Relaxed crystal structures

AgInSn (Fmmm), relaxed in r2SCAN:
{"group": "Fmmm", "cell": {"a": 9.561, "b": 10.026, "c": 5.778}, "sites": [["Ag", "8f", 0.25, 0.25, 0.25], ["In", "8g", 0.1571, 0, 0], ["Sn", "8h", 0, 0.3469, 0]]}

Ag3Sn2Sb (P63/mmc), relaxed in r2SCAN:
{"group": "P6_3/mmc", "cell": {"a": 4.398, "c": 16.754}, "sites": [["Ag", "2a", 0, 0, 0], ["Ag", "4e", 0, 0, 0.1663], ["Sb", "2c", "1/3", "2/3", 0.25], ["Sn", "4f", "1/3", "2/3", 0.5817]]}

AgAlGe (Ima2), relaxed in r2SCAN:
{"group": "Ima2", "cell": {"a": 5.447, "b": 6.288, "c": 6.27}, "sites": [["Ag", "4a", 0, 0, 0], ["Al", "4b", 0.25, 0.154, 0.6569], ["Ge", "4b", 0.25, 0.8614, 0.3637]]}

AgAl2 (I4/mcm), relaxed in r2SCAN:
{"group": "I4/mcm", "cell": {"a": 6.283, "c": 5.274}, "sites": [["Ag", "4a", 0, 0, 0.25], ["Al", "8h", 0.1497, 0.6497, 0]]}

PdAg4Cd2In2 (Fmmm), relaxed in r2SCAN:
{"group": "Fmmm", "cell": {"a": 13.691, "b": 13.675, "c": 3.588}, "sites": [["Pd", "4a", 0, 0, 0], ["In", "8g", 0.3428, 0, 0], ["Cd", "8h", 0, 0.3351, 0], ["Ag", "16o", 0.1681, 0.1687, 0]]}

Zr5Ag4 (I4/mmm), relaxed in r2SCAN:
{"group": "I4/mmm", "cell": {"a": 3.456, "c": 30.626}, "sites": [["Zr", "2a", 0, 0, 0], ["Zr", "4e", 0, 0, 0.4369], ["Zr", "4e", 0, 0, 0.2186], ["Ag", "4e", 0, 0, 0.1165], ["Ag", "4e", 0, 0, 0.3347]]}

AgAlGe (Ama2), relaxed in r2SCAN:
{"group": "Ama2", "cell": {"a": 4.854, "b": 5.152, "c": 8.468}, "sites": [["Ag", "4b", 0.25, 0.1731, 0], ["Al", "4b", 0.25, 0.175, 0.334], ["Ge", "4b", 0.25, 0.1862, 0.6708]]}

AgAl2 (Cmcm), relaxed in r2SCAN:
{"group": "Cmcm", "cell": {"a": 8.338, "b": 5.007, "c": 4.787}, "sites": [["Ag", "4c", 0, 0.1741, 0.25], ["Al", "8g", 0.1675, 0.6748, 0.25]]}

AgAlGe (Ama2), relaxed in PBEsol:
{"group": "Ama2", "cell": {"a": 4.829, "b": 5.115, "c": 8.414}, "sites": [["Ag", "4b", 0.25, 0.1699, 0], ["Al", "4b", 0.25, 0.1752, 0.3352], ["Ge", "4b", 0.25, 0.1817, 0.6685]]}
